Relaxed point defects in Sr5Sb2O2 (Ima2)

Each is one defect in a periodic cell, named by the atoms that it adds and removes. Nearby atoms may have rearranged, and its site needn't be the most stable one. Unless it was free, the lattice is the bulk crystal's, which may come from another functional.

Cu in place of one Sr atom (CuO12Sb12Sr29, charge +1), loosely relaxed in r2SCAN+rVV10:
54
Lattice="0 7.1133 -7.0314 10.503 3.5566 -3.5157 0 -7.1133 -14.0628" pbc="T T T"
O 10.253 3.549 -21.962
Cu 5.376 1.536 -20.613
O 5.324 0.693 -18.944
Sr 3.163 -0.161 -18.614
Sr 7.577 -0.099 -18.545
O 10.245 -0.01 -18.471
Sb 8.253 3.621 -18.394
Sr 5.263 2.73 -17.626
Sr 0.031 -1.789 -16.702
Sr 10.417 -1.78 -16.684
Sr 0.125 1.762 -16.679
Sr 10.452 1.773 -16.705
O 5.219 3.012 -15.233
Sb 2.393 -0.138 -15.045
Sb 8.188 7.049 -15.008
O 5.332 -4.306 -14.928
Sb 8.17 -0.008 -14.934
Sr 2.93 3.743 -14.869
Sr 7.443 3.74 -14.863
Sr 3.088 -3.539 -14.729
Sr 7.63 -3.457 -14.72
Sr 5.221 0.909 -14.087
Sr 0.16 1.755 -13.186
Sr 10.495 1.759 -13.183
Sr 10.402 8.88 -13.192
O 5.228 0.534 -11.705
Sb 2.297 -3.581 -11.464
Sb 8.2 3.522 -11.482
Sr 2.927 -0.201 -11.367
Sr 7.459 -0.192 -11.359
O 0.287 -0.019 -11.418
Sb 2.334 3.622 -11.402
Sr 7.619 6.863 -11.407
O 10.303 7.103 -11.417
Sr 5.251 2.627 -10.562
Sr 0.111 1.768 -9.677
Sr 10.452 1.778 -9.668
Sr 10.398 8.902 -9.664
O 5.287 3.043 -8.192
O 0.272 -3.556 -7.903
Sb 2.381 0.011 -7.891
O 10.319 3.583 -7.909
Sr 7.565 3.773 -7.876
Sb 2.35 7.193 -7.904
Sb 8.029 7.197 -7.913
Sr 3.09 3.809 -7.836
Sr 5.313 0.991 -6.963
Sr 0.087 1.767 -6.165
O 5.295 0.43 -4.62
Sb 2.413 3.543 -4.413
Sb 8.092 3.562 -4.434
Sr 3.031 -0.221 -4.34
Sr 5.317 2.327 -3.218
Sr 0.038 1.794 -2.64

Cu in place of one Sr atom (CuO12Sb12Sr29, charge -3), loosely relaxed in r2SCAN+rVV10:
54
Lattice="0 7.1133 -7.0314 10.503 3.5566 -3.5157 0 -7.1133 -14.0628" pbc="T T T"
Sr 7.068 -0.24 -18.674
Sb 8.211 3.565 -18.527
Sr 3.039 -0.138 -18.448
O 0.37 0.018 -18.438
Sr 5.246 2.977 -17.697
O 5.176 0.639 -17.599
Sr 0.011 -1.789 -16.688
Sr 0.135 1.748 -16.669
Sr 10.361 1.746 -16.697
Sr 10.48 5.327 -16.649
O 5.207 -3.405 -15.626
O 5.269 2.953 -15.319
Sr 5.268 0.518 -15.233
O 0.304 -3.553 -14.93
Sr 3.01 -3.47 -14.863
Sr 7.342 -3.516 -14.883
Sb 8.322 -0.148 -14.883
O 10.18 3.541 -14.898
Sb 8.224 7.069 -14.888
Sb 2.21 -0.038 -14.762
Sr 3.008 3.604 -14.778
Sr 7.565 3.636 -14.763
Sr 0.133 -5.33 -13.177
Sr 10.453 1.765 -13.146
Sb 2.283 -3.454 -11.405
Sr 3.108 -0.172 -11.434
Sr 7.547 -0.182 -11.443
O 10.491 0.002 -11.368
O 5.318 0.414 -11.367
Sb 2.333 3.582 -11.442
Sb 8.176 3.68 -11.341
Sr 7.427 7.088 -11.302
Sr 5.266 2.615 -10.613
Sr 0.039 5.364 -9.655
Sr 0.088 1.79 -9.623
Sr 10.429 1.816 -9.616
O 5.146 2.875 -8.248
Sb 2.301 -0.114 -7.952
O 0.227 3.585 -7.903
Sb 2.563 7.193 -7.922
Sb 8.158 7.256 -7.929
Sr 2.968 3.771 -7.774
Sr 7.049 4.088 -7.603
Sr 5.232 0.777 -7.19
Cu 4.823 6.111 -6.771
Sr 0.053 1.803 -6.106
Sr 0.048 5.392 -6.146
O 5.246 0.72 -4.79
O 0.392 0.018 -4.37
Sb 2.211 3.604 -4.427
Sb 8.311 3.571 -4.389
Sr 2.97 -0.078 -4.314
Sr 5.209 3 -3.801
Sr 0.116 1.799 -2.601

Cu in place of one Sr atom (CuO12Sb12Sr29, charge -2, atomic moments summing to 0.3 μB), loosely relaxed in r2SCAN+rVV10:
54
Lattice="0 7.1133 -7.0314 10.503 3.5566 -3.5157 0 -7.1133 -14.0628" pbc="T T T"
O 9.752 3.453 -21.812
Sr 5.368 1.025 -20.937
Sr 10.228 1.773 -20.239
Cu 2.027 1.441 -19.858
O 10.146 0.093 -18.552
O 5.466 0.479 -18.607
Sb 8.116 3.659 -18.412
Sr 3.452 -0.601 -18.157
Sr 7.718 -0.315 -18.236
Sr 5.259 2.563 -17.503
Sr 0.123 1.751 -17.146
Sr 10.41 1.611 -16.711
O 5.17 3.072 -15.156
O 5.228 -4.051 -15.15
Sb 2.292 -0.041 -15.081
Sb 8.187 7.079 -14.996
Sr 3.004 -3.35 -14.904
Sr 7.469 -3.145 -14.872
Sb 8.06 0.169 -14.855
Sr 2.831 3.749 -14.944
Sr 7.432 3.765 -14.871
Sr 5.119 1.007 -13.987
Sr 0.061 1.724 -13.329
Sr 10.427 1.782 -13.196
Sr 10.437 8.876 -13.176
Sb 2.442 -3.433 -11.571
O 5.177 0.618 -11.626
Sb 2.298 3.584 -11.51
Sr 7.417 -0.164 -11.367
Sr 2.847 -0.111 -11.368
O 0.204 0.004 -11.448
Sb 8.174 3.607 -11.447
Sr 7.476 6.922 -11.364
Sr 5.206 2.721 -10.528
Sr 0.079 1.794 -9.694
Sr 10.435 1.81 -9.676
Sr 10.431 9.36 -9.616
O 5.171 3.023 -8.16
O 0.223 -3.517 -7.965
Sb 2.321 -0.006 -7.95
Sb 8.124 7.016 -8.026
O 0.238 3.577 -7.93
Sb 2.484 7.114 -7.926
Sr 2.841 3.726 -7.784
Sr 7.415 3.766 -7.835
Sr 5.25 0.925 -7.029
Sr 0.048 1.868 -6.086
O 5.198 0.432 -4.687
Sb 8.019 3.435 -4.553
Sr 2.846 -0.178 -4.397
O 0.185 -0.009 -4.368
Sb 2.288 3.516 -4.356
Sr 5.189 2.443 -3.394
Sr 0.042 1.757 -2.386

Cu in place of one Sr atom (CuO12Sb12Sr29, atomic moments summing to 0.6 μB), loosely relaxed in r2SCAN+rVV10:
54
Lattice="0 7.1133 -7.0314 10.503 3.5566 -3.5157 0 -7.1133 -14.0628" pbc="T T T"
O 10.263 3.554 -21.961
Cu 5.39 1.553 -20.604
O 5.333 0.702 -18.928
Sr 3.173 -0.162 -18.628
Sr 7.573 -0.1 -18.544
O 10.263 -0.009 -18.472
Sb 8.243 3.624 -18.393
Sr 5.259 2.734 -17.624
Sr 0.039 -1.791 -16.707
Sr 10.42 -1.784 -16.695
Sr 0.132 1.765 -16.683
Sr 10.448 1.771 -16.704
O 5.217 3.023 -15.227
Sb 2.392 -0.133 -15.047
Sb 8.177 7.057 -15.006
O 5.337 -4.263 -14.904
Sb 8.167 -0.012 -14.933
Sr 7.442 3.746 -14.858
Sr 2.922 3.752 -14.862
Sr 3.082 -3.536 -14.729
Sr 7.628 -3.44 -14.714
Sr 5.216 0.918 -14.088
Sr 0.159 1.761 -13.182
Sr 10.487 1.762 -13.181
Sr 10.389 8.894 -13.188
O 5.218 0.53 -11.707
Sb 2.3 -3.568 -11.462
Sb 8.193 3.528 -11.473
Sr 2.92 -0.2 -11.364
Sr 7.45 -0.19 -11.363
O 0.282 -0.013 -11.414
Sb 2.336 3.624 -11.406
Sr 7.617 6.852 -11.416
O 10.316 7.109 -11.419
Sr 5.248 2.621 -10.553
Sr 0.113 1.776 -9.671
Sr 10.444 1.788 -9.665
Sr 10.397 8.916 -9.676
O 5.285 3.065 -8.194
O 0.28 -3.551 -7.899
Sb 2.393 0.017 -7.894
O 10.324 3.588 -7.911
Sr 7.56 3.792 -7.876
Sb 2.371 7.196 -7.912
Sb 8.043 7.199 -7.922
Sr 3.086 3.834 -7.831
Sr 5.316 1.03 -6.935
Sr 0.099 1.779 -6.16
O 5.297 0.411 -4.608
Sb 2.428 3.549 -4.413
Sb 8.061 3.559 -4.43
Sr 3.031 -0.22 -4.33
Sr 5.308 2.298 -3.179
Sr 0.052 1.789 -2.634

Ge in place of one Sb atom (GeO12Sb11Sr30, charge -1), relaxed in r2SCAN+rVV10:
54
Lattice="0 7.1133 -7.0314 10.503 3.5566 -3.5157 0 -7.1133 -14.0628" pbc="T T T"
O 10.447 3.547 -21.959
Sr 5.265 0.906 -21.066
Sr 10.447 1.774 -20.189
O 5.263 0.561 -18.693
Sb 8.173 3.562 -18.458
Sr 3.001 -0.143 -18.359
O 10.445 -0.009 -18.448
Sr 7.543 -0.128 -18.329
Sr 5.131 2.736 -17.654
Sr 0.147 1.816 -16.727
Sr 10.479 1.752 -16.659
O 5.241 3.03 -15.236
O 5.283 -4.1 -15.146
Sb 2.338 -0.053 -14.96
Sb 8.165 7.081 -14.982
Sb 8.156 -0.042 -14.943
O 10.459 3.559 -14.93
Sr 2.96 3.743 -14.935
Sr 7.532 3.707 -14.918
Sr 7.576 -3.376 -14.846
Sr 3.032 -3.366 -14.694
Sr 5.237 0.947 -14.071
Sr 0.09 1.747 -13.192
Sr 10.481 1.737 -13.215
Sr 10.424 8.88 -13.188
Sr 0.13 -5.303 -13.136
O 5.271 0.495 -11.694
Sb 2.332 3.598 -11.466
Sb 8.153 3.57 -11.456
Ge 2.256 -3.53 -11.447
Sr 3.041 -0.367 -11.354
Sr 7.552 -0.203 -11.388
O 10.479 7.111 -11.424
Sr 7.535 6.932 -11.343
Sr 5.229 2.578 -10.53
Sr 0.07 1.767 -9.678
Sr 10.433 1.787 -9.679
Sr 10.43 8.918 -9.664
O 5.248 3.022 -8.153
O 0.015 -3.561 -7.894
Sb 2.345 -0.005 -7.928
O 10.486 3.561 -7.901
Sb 2.338 7.071 -7.943
Sb 8.179 7.084 -7.938
Sr 2.971 3.733 -7.835
Sr 7.527 3.747 -7.843
Sr 5.264 0.94 -6.989
Sr 0.064 1.775 -6.148
O 5.254 0.543 -4.615
Sb 2.33 3.595 -4.429
Sb 8.157 3.585 -4.419
Sr 2.978 -0.184 -4.314
Sr 5.239 2.647 -3.459
Sr 0.067 1.791 -2.613

Ge in place of one Sb atom (GeO12Sb11Sr30, charge +1, atomic moments summing to 0.8 μB), relaxed in r2SCAN+rVV10:
54
Lattice="0 7.1133 -7.0314 10.503 3.5566 -3.5157 0 -7.1133 -14.0628" pbc="T T T"
Sr 5.219 0.884 -21.109
Sr 10.46 1.755 -20.206
O 5.17 0.624 -18.705
Sb 8.146 3.561 -18.454
Sr 2.909 -0.214 -18.365
O 0.184 -0.014 -18.432
Sr 7.396 -0.135 -18.341
Sr 5.094 2.749 -17.637
Sr 0.118 1.749 -16.661
Sr 10.472 1.825 -16.71
O 5.211 -4.107 -15.157
O 5.194 2.989 -15.248
Sb 2.356 -0.046 -14.954
Sb 8.18 7.05 -15.013
O 0.266 -3.55 -14.909
Sr 2.889 -3.386 -14.916
Sb 8.282 -0.039 -14.938
Sr 7.408 3.766 -14.887
Sr 7.459 -3.388 -14.829
Sr 2.911 3.694 -14.759
Sr 5.279 0.881 -14.111
Sr 0.078 -5.369 -13.185
Sr 0.092 1.781 -13.163
Sr 10.471 1.8 -13.155
Sr 10.371 8.885 -13.169
O 5.226 0.53 -11.728
Sb 8.17 3.533 -11.503
Ge 2.2 -3.505 -11.436
Sr 7.455 -0.199 -11.351
Sr 2.894 -0.121 -11.396
O 0.238 0.002 -11.414
Sb 2.322 3.631 -11.378
O 10.247 7.1 -11.41
Sr 7.596 6.922 -11.333
Sr 5.256 2.615 -10.539
Sr 0.064 1.789 -9.659
Sr 10.426 1.794 -9.651
Sr 10.421 8.887 -9.658
O 5.3 3.014 -8.16
O 0.236 -3.557 -7.907
Sb 2.367 -0.046 -7.922
O 10.251 3.567 -7.894
Sb 2.31 7.069 -7.944
Sb 8.178 7.12 -7.885
Sr 3.092 3.761 -7.818
Sr 7.594 3.756 -7.833
Sr 5.3 0.921 -7.015
Sr 0.035 1.759 -6.152
O 5.303 0.548 -4.634
Sb 2.334 3.532 -4.464
Sb 8.169 3.652 -4.357
Sr 3.088 -0.197 -4.297
Sr 5.265 2.64 -3.491
Sr 0.055 1.788 -2.629

Ge in place of one Sb atom (GeO12Sb11Sr30, charge +3), loosely relaxed in r2SCAN+rVV10:
54
Lattice="0 7.1133 -7.0314 10.503 3.5566 -3.5157 0 -7.1133 -14.0628" pbc="T T T"
Sr 5.174 0.771 -21.164
Sr 10.478 1.7 -20.201
O 5.089 0.774 -18.725
Sr 2.98 -0.418 -18.384
Sb 8.211 3.495 -18.425
Sr 7.307 -0.077 -18.322
O 0.507 0.019 -18.339
Sr 4.999 2.98 -17.825
Sr 10.479 1.811 -16.696
Sr 0.095 1.665 -16.595
O 5.185 3.145 -15.411
O 5.098 -4.254 -15.207
Sr 2.836 -3.53 -15.009
Sr 7.44 3.845 -14.987
Sb 8.09 7.082 -15.035
Sb 8.419 -0.043 -14.939
O 0.321 -3.566 -14.831
Sb 2.556 -0.099 -14.775
Sr 7.113 -3.199 -14.716
Sr 3.085 3.84 -14.554
Sr 5.491 1.095 -14.233
Sr 0.039 -5.441 -13.172
Sr 0.055 1.813 -13.115
Sr 10.357 1.811 -13.067
Sr 10.371 5.377 -13.081
Sr 10.27 8.874 -13.098
Ge 4.506 -1.496 -12.922
O 5.049 0.101 -11.924
Sb 7.98 3.448 -11.533
Sr 7.621 -0.27 -11.435
O 10.452 -0.063 -11.423
O 0.16 -0.018 -11.368
Sb 2.314 3.562 -11.287
O 10.101 7.075 -11.34
Sr 2.604 0.149 -11.172
Sr 7.483 6.85 -11.196
Sr 5.241 2.316 -10.39
Sr 10.346 1.793 -9.596
Sr 10.453 5.289 -9.596
Sr 10.339 8.858 -9.605
O 5.235 2.929 -8.121
Sb 2.27 -0.047 -7.859
Sb 2.236 7.006 -7.882
O 10.175 3.525 -7.847
Sr 3.04 3.724 -7.783
Sb 8.167 7.095 -7.789
Sr 7.496 3.733 -7.74
Sr 5.225 0.858 -6.913
Sr 10.485 5.291 -6.095
O 5.23 0.483 -4.561
Sb 2.278 3.433 -4.438
Sb 8.111 3.681 -4.269
Sr 3.012 -0.231 -4.187
Sr 5.241 2.607 -3.524

Ge in place of one Sb atom (GeO12Sb11Sr30, atomic moments summing to 0.4 μB), relaxed in r2SCAN+rVV10:
54
Lattice="0 7.1133 -7.0314 10.503 3.5566 -3.5157 0 -7.1133 -14.0628" pbc="T T T"
Sr 5.199 0.895 -21.093
Sr 10.467 1.769 -20.205
O 5.191 0.61 -18.698
Sr 2.9 -0.17 -18.37
O 0.189 -0.014 -18.442
Sb 8.146 3.549 -18.449
Sr 7.414 -0.128 -18.327
Sr 5.06 2.759 -17.652
Sr 0.161 1.777 -16.682
O 5.2 3 -15.254
O 5.216 -4.1 -15.146
Sb 8.173 7.045 -15.014
O 0.232 -3.552 -14.939
Sb 2.368 -0.06 -14.947
Sb 8.261 -0.03 -14.931
Sr 2.898 3.738 -14.85
Sr 7.426 3.73 -14.901
Sr 2.88 -3.407 -14.831
Sr 7.466 -3.379 -14.828
Sr 5.263 0.905 -14.097
Sr 0.128 -5.343 -13.179
Sr 0.003 -1.764 -13.178
Sr 0.113 1.769 -13.174
Sr 10.37 8.884 -13.175
O 5.227 0.506 -11.717
Sb 8.152 3.529 -11.505
Ge 2.229 -3.53 -11.434
Sr 7.468 -0.201 -11.371
O 0.247 0 -11.415
Sb 2.329 3.621 -11.404
O 10.229 7.1 -11.416
Sr 2.905 -0.214 -11.348
Sr 7.594 6.928 -11.326
Sr 5.247 2.595 -10.543
Sr 0.065 1.778 -9.663
Sr 10.424 1.796 -9.658
Sr 10.418 8.899 -9.666
Sr 0.017 -1.773 -9.649
O 5.297 3.013 -8.167
Sb 2.316 7.041 -7.976
O 0.218 -3.553 -7.892
Sb 2.361 0.014 -7.871
O 10.224 3.568 -7.898
Sb 8.164 7.137 -7.879
Sr 3.075 3.739 -7.822
Sr 7.587 3.773 -7.838
Sr 5.303 0.932 -7.006
Sr 0.022 1.768 -6.148
O 5.299 0.555 -4.629
Sb 2.326 3.552 -4.46
Sb 8.153 3.645 -4.359
Sr 3.083 -0.202 -4.312
Sr 5.247 2.648 -3.475
Sr 0.051 1.787 -2.627

Ge in place of one Sb atom (GeO12Sb11Sr30, charge +2, atomic moments summing to 0.2 μB), relaxed in r2SCAN+rVV10:
54
Lattice="0 7.1133 -7.0314 10.503 3.5566 -3.5157 0 -7.1133 -14.0628" pbc="T T T"
Sr 5.18 0.78 -21.159
Sr 10.456 1.715 -20.188
O 5.075 0.755 -18.732
Sr 2.949 -0.386 -18.363
Sb 8.168 3.497 -18.427
O 0.444 -0.017 -18.347
Sr 7.293 -0.041 -18.293
Sr 4.898 2.97 -17.815
Sr 10.471 1.807 -16.693
Sr 0.143 1.699 -16.625
O 5.158 3.156 -15.405
O 5.096 -4.242 -15.193
Sr 2.852 -3.476 -14.971
Sr 7.407 3.838 -15.015
Sb 8.093 7.073 -15.029
Sb 8.383 -0.026 -14.947
O 0.33 -3.562 -14.832
Sb 2.542 -0.079 -14.791
Sr 7.098 -3.141 -14.685
Sr 3.006 3.79 -14.624
Sr 5.468 1.098 -14.228
Sr 0.059 -5.417 -13.138
Sr 0.042 1.787 -13.12
Sr 10.381 1.777 -13.09
Sr 10.397 5.352 -13.097
Sr 10.281 8.869 -13.099
Ge 4.653 -1.489 -12.901
O 5.106 0.168 -11.908
Sr 7.641 -0.287 -11.467
Sb 8.003 3.455 -11.534
O 10.431 -0.058 -11.392
O 0.183 -0.031 -11.368
Sb 2.317 3.545 -11.312
O 10.123 7.067 -11.347
Sr 2.652 0.059 -11.197
Sr 7.499 6.851 -11.206
Sr 5.24 2.319 -10.405
Sr 10.34 1.786 -9.597
Sr 10.457 5.291 -9.592
Sr 10.341 8.868 -9.595
O 5.239 2.919 -8.121
Sb 2.238 6.994 -7.89
Sb 2.261 -0.056 -7.848
O 10.178 3.526 -7.84
Sr 3.038 3.707 -7.784
Sb 8.163 7.079 -7.802
Sr 7.509 3.731 -7.746
Sr 5.219 0.85 -6.916
Sr 10.498 5.305 -6.081
O 5.237 0.479 -4.559
Sb 2.288 3.445 -4.429
Sb 8.115 3.689 -4.267
Sr 3.021 -0.243 -4.193
Sr 5.237 2.6 -3.501

Sn in place of one Sb atom (O12Sb11SnSr30, charge -1), loosely relaxed in r2SCAN+rVV10:
54
Lattice="0 7.1133 -7.0314 10.503 3.5566 -3.5157 0 -7.1133 -14.0628" pbc="T T T"
O 10.257 3.549 -21.969
Sr 5.272 0.949 -21.047
Sr 10.408 1.774 -20.204
O 5.312 0.503 -18.69
O 10.252 -0.018 -18.463
Sb 8.174 3.581 -18.476
Sr 7.619 -0.192 -18.379
Sr 3.075 -0.144 -18.342
Sr 5.281 2.622 -17.557
Sr 0.078 1.795 -16.711
Sr 10.435 1.768 -16.681
O 5.306 -4.096 -15.205
O 5.289 3.016 -15.165
Sb 8.142 -0.037 -14.973
Sb 8.169 7.098 -14.962
Sr 7.614 -3.375 -14.872
Sb 2.335 -0.028 -14.948
O 10.263 3.573 -14.926
Sr 7.604 3.719 -14.866
Sr 3.052 3.751 -14.912
Sr 3.118 -3.313 -14.77
Sr 5.263 0.926 -14.041
Sr 0.091 -5.326 -13.17
Sr 0.063 1.757 -13.19
Sr 10.438 1.751 -13.205
Sr 10.448 8.88 -13.188
O 5.301 0.55 -11.664
Sb 2.335 3.579 -11.477
Sn 2.361 -3.566 -11.446
Sr 7.605 -0.175 -11.368
O 10.306 -0.007 -11.411
Sb 8.167 3.597 -11.428
Sr 7.545 6.943 -11.354
O 10.466 7.109 -11.425
Sr 3.116 -0.302 -11.317
Sr 5.253 2.645 -10.543
Sr 0.07 1.776 -9.67
Sr 10.429 1.787 -9.677
Sr 10.422 8.909 -9.664
O 5.244 3.023 -8.158
Sb 8.155 7.069 -7.952
Sb 2.337 -0.017 -7.922
O 10.482 3.56 -7.902
Sb 2.358 7.076 -7.933
Sr 2.98 3.736 -7.827
Sr 7.54 3.735 -7.847
Sr 5.255 0.927 -7.017
Sr 0.064 1.778 -6.146
O 5.245 0.53 -4.645
Sb 8.163 3.547 -4.444
Sb 2.333 3.608 -4.405
Sr 2.986 -0.197 -4.312
Sr 5.253 2.635 -3.5
Sr 0.065 1.784 -2.627

Sn in place of one Sb atom (O12Sb11SnSr30, charge +1, atomic moments summing to 0.8 μB), relaxed in r2SCAN+rVV10:
54
Lattice="0 7.1133 -7.0314 10.503 3.5566 -3.5157 0 -7.1133 -14.0628" pbc="T T T"
Sr 5.253 0.925 -21.085
Sr 10.457 1.761 -20.221
O 5.226 0.56 -18.692
Sb 8.137 3.557 -18.536
Sr 7.452 -0.214 -18.398
O 0.202 0.003 -18.436
Sr 2.935 -0.199 -18.345
Sr 5.263 2.633 -17.531
Sr 10.393 1.844 -16.726
Sr 10.49 5.35 -16.672
Sr 0.035 1.741 -16.644
O 5.211 -4.09 -15.19
O 5.314 2.961 -15.161
Sb 8.27 -0.083 -15.011
O 0.221 -3.546 -14.93
Sr 2.89 -3.361 -14.937
Sr 7.457 -3.392 -14.877
Sb 2.337 0.011 -14.894
O 10.208 3.586 -14.924
Sb 8.157 7.149 -14.899
Sr 7.584 3.785 -14.831
Sr 3.096 3.664 -14.748
Sr 5.354 0.839 -14.086
Sr 0.064 -5.377 -13.212
Sr 10.47 8.888 -13.164
Sr 10.323 1.804 -13.144
O 5.29 0.573 -11.703
Sb 2.312 3.552 -11.461
Sn 2.287 -3.455 -11.376
Sr 3.033 -0.056 -11.402
O 10.21 -0.012 -11.409
Sb 8.179 3.638 -11.379
Sr 7.58 -0.172 -11.303
Sr 7.421 6.937 -11.332
Sr 5.255 2.669 -10.55
Sr 10.432 1.784 -9.651
Sr 10.473 8.893 -9.654
Sr 0.065 1.8 -9.646
O 5.203 3.009 -8.162
Sb 2.326 -0.165 -8.032
O 0.264 3.565 -7.895
Sb 2.348 7.123 -7.902
Sb 8.195 7.079 -7.935
Sr 2.918 3.764 -7.845
Sr 7.411 3.756 -7.793
Sr 5.176 0.904 -7.037
Sr 0.119 1.759 -6.15
O 5.203 0.545 -4.659
O 0.273 -0.01 -4.38
Sb 2.34 3.589 -4.43
Sb 8.185 3.57 -4.404
Sr 2.909 -0.197 -4.306
Sr 5.226 2.637 -3.514
Sr 0.102 1.782 -2.644

Sn in place of one Sb atom (O12Sb11SnSr30, charge +3), relaxed in r2SCAN+rVV10:
54
Lattice="0 7.1133 -7.0314 10.503 3.5566 -3.5157 0 -7.1133 -14.0628" pbc="T T T"
Sr 5.202 0.857 -21.197
Sr 10.42 1.729 -20.271
Sr 10.476 5.256 -20.228
O 5.085 0.555 -18.799
Sr 2.882 -0.391 -18.486
O 0.257 0.003 -18.473
Sb 8.042 3.547 -18.526
Sr 7.285 -0.24 -18.421
Sr 5.047 2.587 -17.595
Sr 10.248 1.819 -16.827
Sr 10.397 5.364 -16.743
O 5.162 -4.118 -15.219
O 5.169 2.813 -15.171
Sr 2.861 -3.39 -15.05
Sb 8.23 -0.07 -15.003
Sb 2.322 0.028 -15.038
Sb 8.153 7.163 -14.97
O 0.295 -3.541 -14.904
Sr 7.361 -3.384 -14.873
Sr 7.297 3.833 -14.92
Sr 2.983 3.611 -14.715
Sr 5.285 0.787 -13.966
Sr 0.01 -5.414 -13.262
Sr 10.359 1.792 -13.208
Sr 10.461 5.372 -13.199
Sr 10.425 8.89 -13.18
Sr 2.513 0.127 -11.68
O 0.072 -0.033 -11.506
O 10.333 -0.019 -11.484
Sb 2.3 3.53 -11.48
Sb 8.106 3.51 -11.479
Sr 7.68 -0.145 -11.357
O 5.078 0.24 -11.393
Sr 7.406 6.864 -11.286
Sr 5.181 2.52 -10.42
Sn 4.716 -1.245 -9.84
Sr 10.451 1.794 -9.665
Sr 10.408 8.86 -9.695
Sb 2.416 -0.115 -8.16
O 5.172 3.025 -8.115
O 0.146 3.518 -7.925
Sb 2.284 7.089 -7.912
Sb 8.179 7.056 -7.934
Sr 2.884 3.759 -7.84
Sr 7.382 3.775 -7.793
Sr 5.209 0.948 -6.929
Sr 0.085 1.741 -6.168
O 5.206 0.506 -4.587
Sb 2.305 3.504 -4.474
O 0.269 -0.027 -4.426
Sb 8.149 3.574 -4.424
Sr 2.918 -0.215 -4.242
Sr 5.207 2.635 -3.54
Sr 0.081 1.759 -2.668

Sn in place of one Sb atom (O12Sb11SnSr30, atomic moments summing to 0.4 μB), loosely relaxed in r2SCAN+rVV10:
54
Lattice="0 7.1133 -7.0314 10.503 3.5566 -3.5157 0 -7.1133 -14.0628" pbc="T T T"
Sr 5.217 0.95 -21.058
Sr 10.468 1.774 -20.215
O 5.253 0.534 -18.677
Sb 8.137 3.549 -18.526
Sr 7.477 -0.211 -18.382
O 0.192 0.002 -18.445
Sr 2.929 -0.151 -18.349
Sr 5.236 2.633 -17.551
Sr 0.077 1.763 -16.66
Sr 10.431 1.819 -16.706
O 5.221 -4.079 -15.19
O 5.308 2.978 -15.171
Sb 8.255 -0.079 -14.995
O 0.19 -3.548 -14.949
Sr 2.892 -3.374 -14.867
Sr 7.469 -3.389 -14.871
Sb 2.343 -0.001 -14.887
O 10.212 3.583 -14.922
Sb 8.144 7.145 -14.908
Sr 3.084 3.727 -14.82
Sr 7.595 3.756 -14.843
Sr 5.327 0.863 -14.076
Sr 0.122 -5.361 -13.21
Sr 0.01 1.782 -13.165
Sr 10.401 1.79 -13.152
Sr 10.467 8.884 -13.174
O 5.282 0.549 -11.693
Sb 2.321 3.542 -11.489
Sn 2.31 -3.514 -11.405
O 10.203 -0.009 -11.401
Sb 8.165 3.63 -11.385
Sr 3.038 -0.152 -11.349
Sr 7.588 -0.174 -11.328
Sr 7.425 6.942 -11.317
Sr 5.237 2.648 -10.549
Sr 0.064 1.795 -9.651
Sr 10.431 1.788 -9.657
Sr 10.473 8.899 -9.66
O 5.206 3.018 -8.166
Sb 2.323 -0.075 -7.971
O 0.222 3.563 -7.9
Sr 2.894 3.725 -7.853
Sb 2.352 7.074 -7.949
Sb 8.18 7.103 -7.927
Sr 7.41 3.782 -7.807
Sr 5.175 0.926 -7.021
Sr 0.106 1.769 -6.144
O 5.205 0.545 -4.648
O 0.236 -0.007 -4.383
Sb 2.333 3.607 -4.423
Sb 8.179 3.563 -4.411
Sr 2.898 -0.195 -4.331
Sr 5.211 2.64 -3.502
Sr 0.106 1.783 -2.643

Sn in place of one Sb atom (O12Sb11SnSr30, charge +2, atomic moments summing to 1.3 μB), relaxed in r2SCAN+rVV10:
54
Lattice="0 7.1133 -7.0314 10.503 3.5566 -3.5157 0 -7.1133 -14.0628" pbc="T T T"
Sr 5.249 0.92 -21.098
Sr 10.459 1.749 -20.236
Sr 10.495 5.294 -20.155
O 5.206 0.571 -18.691
Sb 8.136 3.563 -18.547
Sr 2.941 -0.264 -18.387
Sr 7.424 -0.239 -18.417
O 0.248 0.012 -18.43
Sr 5.284 2.635 -17.526
Sr 10.341 1.855 -16.748
Sr 10.494 5.361 -16.66
O 5.204 -4.105 -15.216
O 5.318 2.957 -15.158
Sr 2.885 -3.406 -15.008
Sb 8.284 -0.087 -15.018
O 0.239 -3.539 -14.918
Sr 7.435 -3.403 -14.897
Sb 2.343 0.008 -14.9
O 10.229 3.567 -14.929
Sb 8.169 7.145 -14.891
Sr 7.583 3.799 -14.807
Sr 3.134 3.711 -14.677
Sr 5.369 0.84 -14.071
Sr 0.051 -5.397 -13.229
Sr 10.474 8.886 -13.161
Sr 10.306 1.814 -13.12
O 5.287 0.605 -11.686
Sn 2.282 -3.444 -11.396
Sr 3.04 0.018 -11.353
O 10.208 -0.017 -11.41
Sb 2.31 3.55 -11.446
Sb 8.189 3.641 -11.376
Sr 7.57 -0.148 -11.265
Sr 7.418 6.932 -11.335
Sr 5.267 2.717 -10.548
Sr 10.475 8.883 -9.659
Sr 0.061 1.806 -9.639
Sr 10.43 1.786 -9.636
O 5.204 3.008 -8.161
Sb 2.321 -0.173 -8.035
O 0.266 3.563 -7.892
Sb 2.346 7.126 -7.901
Sb 8.196 7.078 -7.931
Sr 2.922 3.762 -7.84
Sr 7.412 3.751 -7.786
Sr 5.182 0.896 -7.05
Sr 0.112 1.758 -6.147
O 5.202 0.538 -4.671
O 0.272 -0.012 -4.377
Sb 2.336 3.568 -4.437
Sb 8.191 3.566 -4.403
Sr 2.913 -0.193 -4.297
Sr 5.233 2.631 -3.544
Sr 0.093 1.775 -2.65
